Relaxed crystal structures

PuScNi3Ga (P-3m1), relaxed in PBE:
{"group": "P-3m1", "cell": {"a": 5.125, "c": 8.032}, "sites": [["Pu", "2d", "1/3", "2/3", 0.0676], ["Sc", "2d", "1/3", "2/3", 0.4421], ["Ga", "1a", 0, 0, 0], ["Ga", "1b", 0, 0, 0.5], ["Ni", "6i", 0.83, 0.17, 0.2595]]}
